Relaxed structures from a DFT study of the gas-phase reaction Al(CH3CH(CH3)O)(CH3)2 + Si(NH2)4 → Al(NHSi(NH2)3)(CH3CH(CH3)O)(CH3) + CH4; second reactant: a molecular model of an amino group, surface modeled: silicon nitride

They can include metastable forms and fragments. Learned potentials proposed many of the starting structures.

A free molecule (1 Al, 4 C, 17 H, 4 N, 1 O and 1 Si atoms, singlet), relaxed in ωB97X-D3(BJ):
28
pbc="F F F"
Al -0.024 1.122 -0.789
C -0.022 2.463 -2.209
H 0.401 3.421 -1.859
H -1.037 2.681 -2.584
H 0.59 2.143 -3.069
C 1.943 -1.789 0.35
H 0.96 -2.144 -0.003
H 2.238 -2.409 1.212
H 2.667 -1.952 -0.464
C 1.893 -0.303 0.714
H 1.143 -0.174 1.524
C 3.242 0.183 1.241
H 4.013 0.065 0.462
H 3.184 1.25 1.504
H 3.554 -0.382 2.135
O 1.525 0.46 -0.407
N -1.227 1.198 0.619
H -1.301 1.766 1.444
Si -2.101 -0.198 0.3
N -1.903 -1.667 1.165
H -2.542 -1.87 1.919
H -0.973 -1.988 1.394
N -1.228 -0.446 -1.283
H -1.811 -0.284 -2.097
H -0.772 -1.343 -1.402
N -3.783 0.014 0.145
H -4.185 0.923 -0.009
H -4.443 -0.74 0.049
